Relaxed structures from a DFT study of these cases:
- solid HgCl2; molecular crystal, 4 formula units per primitive cell
- gaseous HgCl2; 4 formula units per primitive cell

They can include metastable forms, forms that only their symmetry keeps from distorting, and reference structures, such as a clean host or a free molecule. Many lattices were held, and may come from another functional.

The crystal (HgCl2), relaxed in rev-vdW-DF2 with the lattice free:
{"group": "Pnma", "cell": {"a": 12.672, "b": 6.001, "c": 4.296}, "sites": [["Cl", "4c", 0.0175, 0.75, 0.3], ["Cl", "4c", 0.2293, 0.75, 0.8729], ["Hg", "4c", 0.1261, 0.25, 0.0382]]}

A free molecule (2 Cl and 1 Hg atoms), relaxed in rev-vdW-DF2:
3
pbc="F F F"
Cl 1.438 -1.521 -0.906
Cl -1.438 1.521 0.906
Hg 0 0 0
